Relaxed structures: In0.875Ga0.125As/GaAs0.125Sb0.875 on InAs(001)

Each layer is strained to the substrate's lattice, and an alloy is one quasirandom cell.

A superlattice of the two layers (As28Ga27In21Sb20), relaxed in r2SCAN:
96
Lattice="8.6069 0 0 0 8.6069 0 0 0 35.9899" pbc="T T T"
Ga 4.268 4.205 0.62
In 4.295 0.096 0.663
In 0.034 4.286 0.709
In 0.002 0.018 0.762
As 2.273 4.258 2.133
As 6.336 4.269 2.058
As 2.176 0.031 2.23
As 6.425 0.02 2.206
In 6.407 6.413 3.632
In 6.433 2.184 3.694
In 2.194 6.428 3.659
In 2.171 2.168 3.766
As 8.596 6.436 5.13
As 8.577 2.161 5.236
As 4.309 6.446 5.212
As 4.333 2.152 5.276
In 8.579 4.337 6.725
In 8.577 8.564 6.726
In 4.327 4.325 6.757
In 4.329 8.576 6.755
As 2.143 4.306 8.208
As 2.153 8.601 8.236
As 6.461 4.403 8.302
As 6.447 8.495 8.329
In 2.171 2.17 9.738
In 6.441 2.163 9.732
In 2.167 6.434 9.74
Ga 6.437 6.429 9.739
As 8.502 6.448 11.12
As 8.605 2.152 11.211
As 4.405 6.357 11.201
As 4.312 2.249 11.292
Ga 4.342 4.327 12.677
In 8.572 4.326 12.683
In 4.33 8.581 12.673
In 8.583 8.578 12.668
As 2.253 4.335 14.054
As 2.15 8.58 14.148
As 6.357 4.312 14.16
As 6.459 8.6 14.209
In 2.178 2.179 15.593
In 6.435 2.152 15.699
In 2.163 6.431 15.662
In 6.447 6.458 15.725
As 4.267 2.139 17.206
As 0.041 2.159 17.164
As 0.029 6.453 17.236
As 4.277 6.471 17.23
Ga 0.019 4.273 18.512
Ga 4.292 4.301 18.486
Ga 0.102 0.037 18.553
Ga 4.207 0.006 18.557
As 2.168 0.027 20.003
Sb 6.447 0.024 19.99
Sb 2.172 4.291 20.026
Sb 6.442 4.278 20.004
Ga 2.161 6.563 21.406
Ga 2.24 2.061 21.49
Ga 6.458 6.461 21.47
Ga 6.358 2.141 21.562
Sb 0.009 2.134 22.971
As 4.287 2.13 22.966
Sb 0.018 6.475 22.963
Sb 4.295 6.473 22.964
Ga 4.305 0.097 24.418
Ga 4.291 4.204 24.399
Ga -0.001 0.003 24.501
Ga 0.012 4.303 24.474
Sb 2.168 0.018 25.981
Sb 6.44 0.019 25.983
Sb 2.165 4.286 25.983
Sb 6.443 4.289 25.99
Ga 2.149 2.15 27.523
Ga 6.466 2.133 27.544
Ga 2.166 6.459 27.494
Ga 6.441 6.479 27.521
Sb 4.292 2.134 29.047
Sb 4.286 6.48 29.046
Sb 0.019 2.129 29.071
Sb 0.017 6.485 29.062
Ga 4.302 4.308 30.52
Ga 4.21 0.003 30.617
Ga 0.002 4.297 30.557
Ga 0.098 0.017 30.68
As 2.196 0.023 32.091
Sb 6.415 0.015 32.101
Sb 2.173 4.301 32.051
Sb 6.433 4.294 32.06
Ga 2.179 6.544 33.48
Ga 2.259 2.088 33.551
Ga 6.327 2.172 33.64
Ga 6.432 6.441 33.579
Sb 0.012 2.129 34.974
Sb 0.028 6.479 35.001
As 4.273 2.223 35.066
Sb 4.276 6.388 35.084
